Relaxed crystal structures

MgFeO3 (R3), relaxed in r2SCAN+U:
{"group": "R3", "cell": {"a": 5.031, "c": 13.409}, "sites": [["Fe", "3a", 0, 0, 0], ["Fe", "3a", 0, 0, 0.5056], ["Mg", "3a", 0, 0, 0.2959], ["Mg", "3a", 0, 0, 0.7926], ["O", "9b", 0.0469, 0.3385, 0.0705], ["O", "9b", 0.6417, 0.9486, 0.5737]]}

LiFeO2 (Fd-3m), relaxed in r2SCAN+U:
{"group": "Fd-3m", "origin": 2, "cell": {"a": 8.362}, "sites": [["Li", "16c", 0, 0, 0], ["Fe", "16d", 0.5, 0.5, 0.5], ["O", "32e", 0.2563, 0.2563, 0.2563]]}

LiFeO2 (Fd-3m), relaxed in HSE06:
{"group": "Fd-3m", "origin": 2, "cell": {"a": 8.339}, "sites": [["Li", "16c", 0, 0, 0], ["Fe", "16d", 0.5, 0.5, 0.5], ["O", "32e", 0.2567, 0.2567, 0.2567]]}
